Relaxed structures: Cu4Al with Pt on 2 of 16 Cu sites

The cell and atoms relaxed within their starting symmetry. The learned potential PET-MAD chose the sites of any additives.

The crystal (Al4Cu14Pt2), relaxed in r2SCAN:
{"group": "P2_1", "cell": {"a": 6.35, "b": 6.336, "c": 6.353, "beta": 90.37}, "sites": [["Al", "2a", 0.1864, 0.5607, 0.0608], ["Al", "2a", 0.3039, 0.9412, 0.5615], ["Cu", "2a", 0.0427, 0.6259, 0.4522], ["Cu", "2a", 0.0595, 0.8102, 0.8104], ["Cu", "2a", 0.1101, 0.9537, 0.2023], ["Cu", "2a", 0.1979, 0.1985, 0.8876], ["Cu", "2a", 0.2922, 0.2938, 0.3645], ["Cu", "2a", 0.3564, 0.5487, 0.7048], ["Cu", "2a", 0.4463, 0.8745, 0.9495], ["Pt", "2a", 0.4416, 0.6928, 0.3113]]}
